Relaxed structures from a DFT study of an O vacancy near the interface of SiO2 on Si0.75Ge0.25(001) strained to Si

They can include metastable forms and reference structures, such as a clean host or a free molecule. Learned potentials proposed many of the starting structures, and made any amorphous part.

A reaction's end (Ge20H8O69Si113), relaxed in r2SCAN:
210
Lattice="10.8886 0 0 0 10.8886 0 0.5327 0.1803 30.2467" pbc="T T T"
O 2.79 8.162 0.12
O 8.297 2.671 0.23
Si 4.394 4.078 0.591
Si 1.628 7.068 0.562
Si 3.917 9.281 0.594
Si 1.265 1.251 0.687
Si 7.226 1.515 0.729
Si 9.123 9.072 0.746
Si 9.408 3.749 0.812
Si 7.436 7.344 0.754
Si 2.799 5.381 1.81
Si 5.561 8.175 1.926
Si 2.813 10.895 1.944
Si 5.665 2.733 2.023
Si 8.302 5.491 1.964
Si 0.083 8.17 1.954
Si 8.271 10.82 2.087
Si 10.917 2.584 2.15
Si 4.185 6.743 3.239
Si 4.2 1.373 3.306
Si 1.488 4.044 3.296
Si 1.46 9.524 3.328
Si 6.979 4.113 3.383
Si 9.688 6.775 3.367
Si 6.833 9.521 3.399
Si 9.6 1.255 3.503
Si 2.861 8.145 4.643
Si 2.864 2.735 4.695
Ge 5.519 5.418 4.73
Si 8.286 8.161 4.703
Si 8.301 2.73 4.772
Ge 0.134 5.384 4.751
Ge 0.115 10.798 4.826
Ge 5.496 10.888 4.781
Ge 1.511 1.371 6.143
Ge 1.529 6.81 6.126
Ge 6.935 6.811 6.139
Si 4.145 9.474 6.136
Ge 6.923 1.385 6.172
Si 9.655 4.035 6.174
Si 4.18 4.053 6.15
Si 9.603 9.455 6.184
Si 5.544 2.737 7.549
Si 2.865 5.425 7.541
Si 8.3 5.408 7.522
Si 11 8.134 7.531
Si 5.539 8.171 7.527
Si 2.839 10.852 7.531
Si 8.289 10.866 7.546
Si 11.011 2.704 7.557
Si 4.183 1.36 8.875
Si 9.636 1.35 8.923
Si 1.511 4.049 8.898
Si 6.947 4.063 8.908
Si 4.203 6.809 8.917
Si 9.649 6.772 8.885
Si 1.474 9.495 8.895
Si 6.914 9.514 8.898
Si 8.296 8.146 10.229
Si 2.884 2.722 10.279
Si 8.302 2.729 10.306
Ge 5.575 5.422 10.306
Ge 11.007 5.389 10.281
Si 2.853 8.185 10.286
Ge 10.995 10.844 10.309
Ge 5.525 10.893 10.278
Ge 1.539 1.357 11.695
Ge 6.893 1.397 11.72
Si 4.222 4.048 11.712
Si 9.661 4.052 11.72
Ge 1.52 6.777 11.691
Ge 6.98 6.82 11.715
Si 9.595 9.455 11.661
Si 4.17 9.553 11.701
Si 10.943 8.092 13.027
Si 5.564 8.229 13.025
Si 8.224 10.804 13.01
Si 11.053 2.712 13.067
Si 2.927 5.422 13.091
Si 8.344 5.425 13.118
Si 5.542 2.766 13.187
Si 2.868 10.895 13.158
Si 9.615 1.278 14.257
Si 1.429 9.419 14.337
Si 1.573 4.051 14.437
Si 4.287 6.875 14.407
Si 6.984 4.13 14.526
Si 9.656 6.796 14.528
Si 6.881 9.517 14.474
Si 4.194 1.404 14.6
Si 10.909 10.753 15.599
Si 8.386 2.642 15.708
Si 2.81 8.141 15.727
Ge 11.105 5.406 15.846
Si 8.284 8.212 15.85
Ge 5.805 5.745 15.892
Si 3.052 2.978 15.982
Ge 5.581 10.903 15.969
O 1.084 0.907 16.292
Si 10.075 3.617 17.001
Si 4.242 4.609 17.132
Si 9.434 9.769 17.119
Si 7.319 1.178 17.187
Si 1.827 6.565 17.164
Si 3.962 9.562 17.151
Si 0.82 2.009 17.451
O 2.328 2.626 17.474
Ge 7 7.164 17.595
O 3.051 5.608 17.695
O 8.389 10.918 17.688
H 3.029 10.479 17.866
O 5.076 4.021 18.406
H 9.619 3.997 18.352
O 10.017 8.979 18.436
O 6.872 2.069 18.485
O 1.121 7.213 18.483
Si 5.376 8.535 18.672
O 0.336 1.182 18.761
Si 6.376 3.45 19.175
Si 10.674 7.723 19.228
O 7.594 4.524 19.304
O 9.63 6.479 19.368
O 5.918 9.909 19.433
Si 8.053 6.072 19.59
O 4.932 7.535 19.915
Si 10.978 1.38 20.342
O 9.392 1.42 20.735
O 0.748 2.789 20.72
O 5.885 3.111 20.659
O 11.138 8.293 20.677
Si 5.655 10.522 20.904
O 4.591 0.837 20.995
O 0.742 10.963 21.076
O 3.289 3.077 21.243
O 7.815 6.358 21.191
O 7.058 0.221 21.434
Si 4.71 2.387 21.483
O 1.669 5.144 21.486
Si 4.721 7.727 21.518
Si 10.958 9.592 21.621
Si 1.802 3.524 21.694
O 9.35 9.898 21.69
Si 8.602 0.465 21.775
O 3.167 7.409 21.834
O 5.107 9.294 21.843
Si 2.354 6.187 22.52
O 5.633 6.784 22.46
H 8.215 9.028 22.536
Si 7.145 6.165 22.704
H 6.674 9.107 22.88
O 5.189 2.505 23.023
O 6.974 4.542 22.965
O 7.51 8.687 23.114
O 0.631 9.263 23.09
O 1.393 3.021 23.172
O 8.692 1.012 23.278
O 3.414 5.263 23.324
O 1.281 6.765 23.567
Si 6.169 3.478 23.885
H 1.825 3.371 23.959
O 9.775 7.61 24.148
Si 0.435 8.022 24.126
Si 8.343 7.04 24.683
Si 8.046 1.175 24.754
O 7.132 2.511 24.753
O 5.255 4.331 24.915
Si 3.849 5.106 24.864
O 7.179 10.738 25.142
O 2.659 4.205 25.51
O 3.978 6.568 25.515
O 8.695 5.724 25.632
O 0.968 8.454 25.583
O 9.291 1.397 25.759
O 7.787 8.174 25.776
H 2.552 10.417 25.802
O 5.329 8.842 25.951
Si 6.839 9.457 26.102
O 0.71 2.669 26.4
Si 4.433 7.657 26.624
Si 1.921 9.335 26.565
Si 1.998 3.544 26.832
Si 10.101 2.226 26.882
Si 8.92 5.185 27.138
O 9.284 3.593 27.202
O 3.082 8.361 27.186
O 3.113 2.598 27.52
O 5.282 4.125 27.621
O 6.918 10.096 27.611
O 5.274 6.821 27.746
O 1.01 9.977 27.738
O 1.611 4.752 27.825
O 10.154 6.004 27.842
O 5.369 1.404 27.932
O 7.55 5.425 27.967
O 10.285 1.2 28.13
Si 4.566 2.784 28.207
Si 5.973 5.449 28.282
Si 6.151 0.175 28.671
Si 0.529 5.521 28.745
Si 10.967 10.767 28.794
O 9.875 9.736 29.415
O 1.323 6.728 29.481
O 5.088 10.152 29.495
H 7.697 7.286 29.564
O 7.212 0.88 29.665
O 4.413 3.082 29.797
O 10.847 4.46 29.814
O 5.746 5.343 29.894
H 2.329 2.379 29.95
O 0.94 0.321 30.084

A reaction's end (Ge20H8O69Si113), relaxed in r2SCAN:
210
Lattice="10.8886 0 0 0 10.8886 0 0.5327 0.1803 30.2467" pbc="T T T"
O 2.792 8.17 0.103
O 8.296 2.685 0.216
Si 1.623 7.08 0.539
Si 4.382 4.092 0.602
Si 3.924 9.289 0.573
Si 1.265 1.266 0.684
Si 7.224 1.528 0.711
Si 7.438 7.36 0.744
Si 9.121 9.094 0.73
Si 9.409 3.766 0.788
Si 2.788 5.398 1.808
Si 2.822 0.02 1.927
Si 8.306 5.505 1.949
Si 0.083 8.186 1.934
Si 5.561 8.187 1.917
Si 5.669 2.746 2.016
Si 10.916 2.606 2.138
Si 8.268 10.837 2.076
Si 4.185 6.757 3.231
Si 4.204 1.384 3.297
Si 1.486 4.059 3.293
Si 1.466 9.536 3.311
Si 6.986 4.126 3.373
Si 9.692 6.79 3.354
Si 6.834 9.534 3.39
Si 9.601 1.271 3.489
Si 2.864 8.159 4.635
Si 2.867 2.746 4.686
Ge 0.135 5.401 4.746
Ge 5.523 5.43 4.72
Si 8.29 8.174 4.692
Si 8.306 2.744 4.765
Ge 0.12 10.812 4.81
Ge 5.499 10.9 4.775
Ge 1.516 1.381 6.135
Si 4.186 4.063 6.142
Ge 1.534 6.823 6.12
Ge 6.94 6.823 6.13
Si 4.15 9.486 6.13
Ge 6.929 1.397 6.166
Si 9.659 4.048 6.169
Si 9.61 9.468 6.172
Si 5.55 2.749 7.544
Si 2.872 5.437 7.534
Si 8.305 5.42 7.517
Si 11.006 8.148 7.524
Si 5.546 8.182 7.521
Si 2.845 10.864 7.526
Si 8.297 10.877 7.539
Si 11.018 2.716 7.551
Si 4.191 1.371 8.87
Si 9.644 1.36 8.918
Si 1.52 4.059 8.893
Si 6.954 4.074 8.903
Si 4.211 6.819 8.912
Si 9.657 6.783 8.88
Si 1.482 9.506 8.89
Si 6.923 9.524 8.893
Si 8.307 8.157 10.226
Si 2.894 2.733 10.276
Si 8.311 2.74 10.301
Ge 5.583 5.432 10.303
Ge 11.016 5.4 10.277
Si 2.862 8.195 10.283
Ge 5.535 10.904 10.275
Ge 11.004 10.854 10.306
Ge 1.551 1.365 11.693
Ge 6.903 1.407 11.718
Si 4.232 4.058 11.711
Si 9.672 4.06 11.717
Ge 1.529 6.786 11.689
Ge 6.991 6.829 11.712
Si 9.608 9.464 11.662
Si 4.181 9.561 11.698
Si 10.957 8.101 13.03
Si 5.577 8.238 13.023
Si 8.237 10.816 13.008
Si 11.065 2.721 13.065
Si 2.935 5.431 13.091
Si 8.355 5.433 13.116
Si 5.553 2.775 13.188
Si 2.88 10.903 13.157
Si 9.632 1.284 14.259
Si 1.446 9.427 14.343
Si 1.585 4.057 14.438
Si 4.298 6.884 14.406
Si 6.998 4.138 14.526
Si 9.669 6.799 14.529
Si 6.896 9.527 14.471
Si 4.206 1.411 14.602
Si 10.923 10.758 15.606
Si 8.403 2.648 15.708
Si 2.833 8.154 15.737
Si 8.3 8.222 15.845
Ge 11.117 5.41 15.851
Ge 5.812 5.751 15.89
Si 3.059 2.981 15.987
Ge 5.595 10.909 15.97
O 1.095 0.904 16.314
Si 10.091 3.617 17.008
Si 4.252 4.611 17.133
Si 9.45 9.77 17.124
Si 7.335 1.181 17.184
Si 1.843 6.573 17.163
Si 3.98 9.579 17.169
Si 0.832 2.009 17.471
O 2.338 2.632 17.481
Ge 6.993 7.192 17.578
O 3.063 5.611 17.697
O 8.404 10.922 17.686
H 3.04 10.505 17.863
O 5.085 4.019 18.407
H 9.634 3.996 18.358
O 10.035 8.987 18.446
O 6.889 2.076 18.479
O 1.14 7.223 18.482
Si 5.394 8.563 18.701
O 0.356 1.192 18.791
Si 6.396 3.458 19.162
Si 10.685 7.716 19.224
O 7.608 4.54 19.273
O 9.641 6.467 19.314
Si 8.06 6.092 19.532
O 5.946 9.912 19.49
O 4.95 7.535 19.921
Si 10.967 1.301 20.376
O 5.935 3.136 20.66
O 11.121 8.23 20.696
O 9.381 1.288 20.757
O 0.722 2.703 20.834
O 4.649 0.858 21.038
Si 5.666 10.496 20.979
O 7.823 6.396 21.137
O 0.736 10.873 21.073
O 3.323 3.072 21.172
Si 4.754 2.413 21.476
Si 4.707 7.742 21.52
O 7.065 0.141 21.554
O 1.656 5.069 21.553
Si 1.849 3.453 21.704
Si 10.95 9.516 21.663
Si 8.62 0.345 21.848
O 3.169 7.337 21.812
O 9.355 9.79 21.836
O 5.008 9.301 21.859
Si 2.376 6.134 22.543
O 5.678 6.853 22.468
Si 7.175 6.221 22.646
O 5.193 2.617 23.022
O 7.053 4.611 22.983
O 0.722 9.202 23.097
O 1.58 2.904 23.21
O 8.749 1.023 23.302
O 3.476 5.24 23.331
H 9.279 3.803 23.421
O 1.343 6.717 23.625
H 10.725 3.373 23.72
Si 6.202 3.55 23.888
H 2.068 3.27 23.961
O 9.965 3.845 24.094
O 9.841 7.587 24.17
Si 0.506 7.99 24.153
Si 8.047 1.211 24.744
O 7.167 2.569 24.725
Si 8.386 7.091 24.664
O 5.325 4.415 24.935
Si 3.88 5.12 24.884
O 7.09 10.812 25.061
O 2.716 4.167 25.506
O 3.943 6.582 25.541
O 7.782 8.328 25.575
O 1.007 8.443 25.613
O 8.556 5.812 25.668
O 9.238 1.349 25.823
H 2.571 10.427 25.817
O 5.31 8.853 25.941
Si 6.79 9.537 26.03
O 0.706 2.668 26.369
Si 4.429 7.673 26.638
Si 1.937 9.352 26.589
Si 1.987 3.544 26.817
Si 10.09 2.247 26.861
Si 8.89 5.199 27.13
O 9.276 3.617 27.173
O 3.098 8.387 27.229
O 3.081 2.605 27.549
O 6.91 10.149 27.547
O 5.245 4.143 27.629
O 5.296 6.837 27.738
O 1.011 10.007 27.74
O 1.587 4.777 27.772
O 10.134 6.027 27.808
O 5.347 1.424 27.933
O 7.542 5.398 28.008
O 10.309 1.252 28.139
Si 4.539 2.798 28.221
Si 5.961 5.455 28.292
Si 6.15 0.194 28.646
Si 0.514 5.541 28.709
Si 10.965 10.803 28.792
O 9.864 9.77 29.401
O 1.319 6.737 29.455
O 5.109 10.145 29.47
O 7.214 0.895 29.642
H 7.692 7.301 29.556
O 4.404 3.09 29.812
O 10.835 4.478 29.78
H 2.315 2.39 29.937
O 5.72 5.363 29.902
O 0.933 0.329 30.096

A reaction's end (Ge20H8O69Si113), relaxed in r2SCAN:
210
Lattice="10.8886 0 0 0 10.8886 0 0.5327 0.1803 30.2467" pbc="T T T"
O 2.868 8.217 0.185
O 8.379 2.739 0.258
Si 1.724 7.115 0.636
Si 1.336 1.293 0.699
Si 4.457 4.122 0.683
Si 7.515 7.402 0.737
Si 9.223 9.123 0.709
Si 3.976 9.35 0.659
Si 7.298 1.607 0.792
Si 9.511 3.783 0.862
Si 2.861 5.421 1.874
Si 5.637 8.214 1.931
Si 2.854 0.055 1.994
Si 8.371 5.544 1.956
Si 0.142 8.218 1.978
Si 5.728 2.782 2.095
Si 8.345 10.856 2.074
Si 0.082 2.579 2.196
Si 4.248 1.413 3.342
Si 1.534 4.064 3.32
Si 4.252 6.792 3.263
Si 7.047 4.179 3.405
Si 9.735 6.82 3.377
Si 1.501 9.569 3.36
Si 6.901 9.561 3.394
Si 9.638 1.271 3.534
Si 2.904 2.766 4.721
Si 2.902 8.178 4.653
Si 8.327 8.195 4.71
Si 8.339 2.763 4.78
Ge 0.166 5.409 4.752
Ge 5.568 5.461 4.75
Ge 5.544 10.909 4.781
Ge 0.147 10.821 4.857
Ge 1.558 6.836 6.119
Ge 6.969 6.854 6.149
Si 4.181 9.508 6.133
Ge 1.541 1.404 6.155
Ge 6.95 1.417 6.17
Si 4.216 4.089 6.156
Si 9.685 4.065 6.177
Si 9.628 9.479 6.197
Si 5.562 2.756 7.543
Si 8.318 5.431 7.515
Si 2.882 5.451 7.535
Si 11.02 8.147 7.526
Si 5.556 8.201 7.524
Si 2.863 10.874 7.525
Si 8.303 10.89 7.542
Si 0.14 2.73 7.556
Si 4.196 1.382 8.864
Si 9.645 1.373 8.909
Si 1.521 4.076 8.888
Si 6.958 4.085 8.889
Si 4.208 6.839 8.9
Si 9.661 6.789 8.876
Si 1.489 9.513 8.874
Si 6.921 9.541 8.888
Si 8.294 8.16 10.205
Si 2.884 2.739 10.256
Si 8.298 2.743 10.284
Ge 5.572 5.443 10.268
Ge 11.001 5.399 10.269
Si 2.843 8.195 10.27
Ge 5.524 10.906 10.265
Ge 11 10.855 10.276
Si 9.594 9.471 11.622
Ge 1.528 1.371 11.657
Ge 6.885 1.415 11.694
Si 4.209 4.084 11.667
Si 9.647 4.059 11.698
Ge 1.494 6.795 11.675
Ge 6.969 6.828 11.679
Si 4.155 9.562 11.672
Si 11.029 2.705 13.031
Si 10.903 8.101 13.007
Si 5.537 8.219 12.98
Si 8.228 10.816 12.962
Si 5.521 2.8 13.125
Si 2.888 5.423 13.056
Si 8.316 5.426 13.084
Si 2.838 10.899 13.114
Si 9.606 1.275 14.239
Si 1.386 9.436 14.301
Si 1.527 4.045 14.398
Si 4.237 6.874 14.358
Si 6.879 9.511 14.383
Si 4.158 1.447 14.503
Si 6.957 4.128 14.488
Si 9.606 6.791 14.503
Si 10.851 10.722 15.601
Si 8.373 2.648 15.671
Si 2.771 8.16 15.673
Ge 11.062 5.399 15.806
Ge 5.712 5.7 15.829
Si 8.192 8.179 15.817
Ge 5.599 10.965 15.782
Si 2.98 2.949 15.936
O 0.983 0.834 16.399
Si 3.936 9.731 16.915
Si 10.045 3.609 16.992
Si 7.284 1.159 17.095
Si 4.15 4.572 17.081
Si 1.775 6.576 17.111
Si 9.353 9.711 17.088
O 2.278 2.596 17.438
Si 0.767 1.99 17.51
Ge 6.809 7.152 17.5
O 2.969 5.582 17.628
H 3.024 10.659 17.636
O 8.328 10.892 17.626
H 9.544 3.994 18.323
O 6.746 2.004 18.375
O 4.927 3.957 18.373
O 1.028 7.184 18.423
O 9.932 8.947 18.428
Si 5.167 8.633 18.465
O 0.335 1.262 18.89
Si 6.218 3.341 19.114
O 9.494 6.381 19.126
O 7.424 4.436 19.217
Si 10.549 7.625 19.152
Si 7.911 6 19.351
O 4.162 7.751 19.425
O 5.846 9.787 19.438
Si 10.844 1.152 20.452
O 5.725 2.871 20.564
O 9.23 1.014 20.694
O 10.949 8.036 20.667
O 7.672 6.38 20.924
Si 4.255 7.497 21.017
Si 5.545 10.201 20.982
O 0.595 10.657 21.033
O 4.536 0.568 21.157
O 0.529 2.474 21.166
O 5.158 6.175 21.248
O 3.15 2.799 21.255
Si 4.612 2.162 21.49
O 2.799 7.176 21.639
O 6.939 10.7 21.627
O 4.91 8.859 21.671
Si 10.837 9.305 21.654
Si 8.495 11.003 21.837
O 1.54 4.803 21.946
O 9.239 9.555 21.893
Si 1.739 3.176 21.974
Si 6.561 6.009 22.069
O 6.778 4.512 22.681
Si 2.311 6.026 22.673
O 5.121 2.438 23.009
O 0.595 9.036 23.092
O 8.727 0.851 23.245
H 6.503 6.974 23.154
H 8.731 8.162 23.165
O 3.617 5.389 23.394
O 1.667 2.578 23.468
Si 6.149 3.457 23.748
O 8.693 7.383 23.738
O 1.451 6.723 23.853
H 2.089 3.06 24.187
Si 0.963 8.17 24.4
O 7.255 2.578 24.528
Si 8.126 1.228 24.689
O 5.378 4.296 24.902
Si 4.01 5.143 24.937
O 7.236 10.854 25.212
Si 9.086 7.469 25.3
O 2.038 9.01 25.253
O 10.63 7.924 25.421
O 2.797 4.244 25.544
O 9.373 1.532 25.67
O 4.179 6.553 25.686
O 8.868 5.965 25.883
O 5.648 8.776 25.971
O 8.234 8.563 26.145
Si 7.016 9.618 26.247
O 0.822 2.72 26.365
H 3.215 10.852 26.484
Si 4.701 7.682 26.722
Si 2.458 9.618 26.703
Si 10.216 2.265 26.83
Si 2.068 3.623 26.847
O 9.449 3.645 27.225
Si 9.042 5.216 27.309
O 3.437 8.476 27.355
O 3.132 2.688 27.617
O 5.285 4.233 27.689
O 1.179 9.965 27.655
O 6.948 10.262 27.729
O 1.632 4.851 27.787
O 5.536 6.894 27.869
O 10.4 1.169 28.019
O 5.392 1.518 27.977
O 7.652 5.301 28.11
O 10.19 6.057 28.104
Si 4.589 2.885 28.279
Si 6.085 5.468 28.399
Si 11.132 10.774 28.712
Si 6.156 0.319 28.764
Si 0.644 5.55 28.852
O 10.049 9.758 29.381
O 1.465 6.751 29.546
H 7.754 7.344 29.552
O 5.098 10.288 29.574
O 7.224 1.024 29.736
O 4.472 3.148 29.872
O 11.054 4.435 29.913
O 1.112 0.389 29.975
O 5.838 5.375 30.003
H 2.414 2.5 30.058

A reaction's end (Ge20H8O69Si113), relaxed in r2SCAN:
210
Lattice="10.8886 0 0 0 10.8886 0 0.5327 0.1803 30.2467" pbc="T T T"
O 2.864 8.218 0.188
O 8.378 2.74 0.26
Si 1.719 7.117 0.639
Si 1.332 1.29 0.703
Si 4.446 4.13 0.683
Si 7.51 7.402 0.741
Si 9.218 9.124 0.714
Si 3.972 9.352 0.662
Si 7.294 1.609 0.79
Si 9.51 3.782 0.865
Si 2.854 5.424 1.881
Si 5.633 8.216 1.934
Si 2.85 0.055 1.999
Si 8.37 5.545 1.957
Si 0.137 8.22 1.981
Si 5.723 2.787 2.091
Si 8.339 10.859 2.076
Si 0.079 2.579 2.2
Si 4.246 1.417 3.342
Si 1.53 4.066 3.325
Si 4.249 6.795 3.267
Si 7.043 4.18 3.406
Si 9.732 6.821 3.38
Si 1.497 9.569 3.364
Si 6.897 9.563 3.397
Si 9.634 1.272 3.537
Si 2.903 2.769 4.724
Si 2.9 8.181 4.658
Si 8.324 8.197 4.712
Si 8.336 2.765 4.782
Ge 0.163 5.412 4.757
Ge 5.567 5.463 4.752
Ge 5.542 10.913 4.783
Ge 0.144 10.823 4.861
Ge 1.556 6.839 6.124
Si 4.179 9.512 6.136
Ge 1.539 1.406 6.158
Ge 6.949 1.42 6.173
Si 4.214 4.092 6.159
Si 9.682 4.067 6.18
Ge 6.967 6.856 6.151
Si 9.626 9.481 6.201
Si 5.561 2.76 7.547
Si 8.317 5.434 7.519
Si 2.881 5.454 7.538
Si 5.554 8.204 7.526
Si 11.018 8.15 7.53
Si 2.862 10.877 7.528
Si 8.302 10.893 7.545
Si 0.139 2.733 7.559
Si 4.195 1.386 8.868
Si 9.644 1.377 8.912
Si 1.52 4.079 8.892
Si 6.957 4.089 8.893
Si 4.208 6.843 8.903
Si 9.66 6.792 8.88
Si 1.489 9.517 8.878
Si 6.92 9.544 8.892
Si 8.294 8.164 10.209
Si 2.885 2.743 10.26
Si 8.299 2.747 10.287
Ge 5.573 5.448 10.272
Ge 11.002 5.404 10.273
Si 2.844 8.199 10.274
Ge 5.524 10.91 10.269
Ge 11 10.859 10.28
Si 9.595 9.475 11.625
Ge 1.529 1.375 11.662
Ge 6.886 1.42 11.698
Si 4.21 4.089 11.67
Si 9.648 4.063 11.702
Ge 1.496 6.799 11.68
Ge 6.97 6.832 11.684
Si 4.156 9.567 11.676
Si 11.031 2.711 13.035
Si 10.904 8.106 13.01
Si 5.538 8.224 12.984
Si 8.229 10.821 12.966
Si 5.523 2.807 13.129
Si 2.891 5.427 13.062
Si 8.318 5.431 13.088
Si 2.84 10.904 13.119
Si 9.607 1.28 14.242
Si 1.387 9.441 14.305
Si 1.529 4.05 14.403
Si 4.24 6.879 14.363
Si 6.882 9.515 14.388
Si 4.16 1.454 14.506
Si 6.959 4.134 14.493
Si 9.609 6.796 14.507
Si 10.855 10.73 15.605
Si 8.377 2.655 15.675
Si 2.772 8.165 15.677
Ge 11.065 5.404 15.812
Ge 5.717 5.709 15.836
Si 8.199 8.186 15.823
Ge 5.603 10.973 15.783
Si 2.983 2.956 15.942
O 0.99 0.846 16.395
Si 3.939 9.738 16.913
Si 10.048 3.615 16.997
Si 7.288 1.165 17.098
Si 4.154 4.58 17.085
Si 1.777 6.582 17.118
Si 9.359 9.719 17.095
O 2.283 2.604 17.444
Si 0.771 1.995 17.514
Ge 6.819 7.16 17.512
O 2.974 5.591 17.635
H 3.031 10.663 17.643
O 8.33 10.897 17.631
H 9.544 4.002 18.327
O 6.748 2.011 18.377
O 4.932 3.967 18.378
O 1.032 7.188 18.43
O 9.937 8.952 18.431
Si 5.178 8.649 18.462
O 0.336 1.26 18.888
Si 6.223 3.347 19.116
O 9.5 6.39 19.145
O 7.428 4.443 19.226
Si 10.557 7.636 19.165
Si 7.921 6.004 19.369
O 4.171 7.779 19.434
O 5.85 9.809 19.435
Si 10.841 1.173 20.453
O 5.727 2.876 20.566
O 9.225 1.069 20.694
O 10.964 8.052 20.674
O 7.689 6.361 20.953
Si 4.269 7.52 21.02
Si 5.552 10.236 20.973
O 0.585 10.682 21.048
O 4.513 0.579 21.146
O 0.533 2.506 21.142
O 3.151 2.825 21.247
O 5.177 6.202 21.256
Si 4.604 2.173 21.485
O 6.925 10.765 21.624
O 2.818 7.211 21.651
O 4.957 8.872 21.685
Si 10.803 9.326 21.654
Si 8.495 0.141 21.823
O 9.21 9.581 21.819
O 1.543 4.839 21.913
Si 1.737 3.21 21.956
Si 6.565 5.994 22.078
O 6.775 4.51 22.692
Si 2.309 6.05 22.665
O 5.112 2.438 23.005
O 0.542 9.056 23.103
O 8.737 0.851 23.247
H 6.212 7.883 23.198
O 3.603 5.394 23.39
O 6.539 6.991 23.357
O 1.652 2.625 23.454
Si 6.137 3.45 23.756
O 1.435 6.744 23.833
H 8.741 7.462 23.884
H 2.08 3.103 24.173
Si 0.938 8.184 24.397
O 7.245 2.568 24.526
Si 8.126 1.222 24.686
O 5.358 4.284 24.904
Si 4.001 5.147 24.932
O 2.018 9.02 25.249
O 7.235 10.846 25.206
Si 9.068 7.456 25.301
O 10.62 7.901 25.425
O 2.784 4.251 25.538
O 9.363 1.533 25.677
O 4.16 6.554 25.687
O 8.86 5.947 25.895
O 5.63 8.788 25.957
O 8.212 8.548 26.154
Si 7.006 9.617 26.247
O 0.811 2.722 26.366
H 3.203 10.855 26.481
Si 4.692 7.685 26.712
Si 2.446 9.62 26.7
Si 10.209 2.262 26.837
Si 2.057 3.629 26.842
O 9.442 3.638 27.247
Si 9.032 5.209 27.326
O 3.429 8.479 27.348
O 3.121 2.696 27.616
O 5.272 4.242 27.69
O 1.172 9.963 27.659
O 6.931 10.266 27.725
O 1.618 4.857 27.781
O 5.536 6.903 27.858
O 10.396 1.166 28.023
O 5.382 1.526 27.981
O 7.642 5.294 28.126
O 10.175 6.054 28.125
Si 4.577 2.893 28.279
Si 6.074 5.476 28.398
Si 11.127 10.77 28.717
Si 6.147 0.324 28.764
Si 0.638 5.55 28.857
O 10.042 9.755 29.385
O 1.462 6.75 29.549
H 7.748 7.347 29.556
O 5.092 10.294 29.579
O 7.22 1.027 29.732
O 4.46 3.156 29.872
O 11.062 4.431 29.921
O 1.105 0.384 29.982
O 5.816 5.391 30.002
H 2.411 2.493 30.06
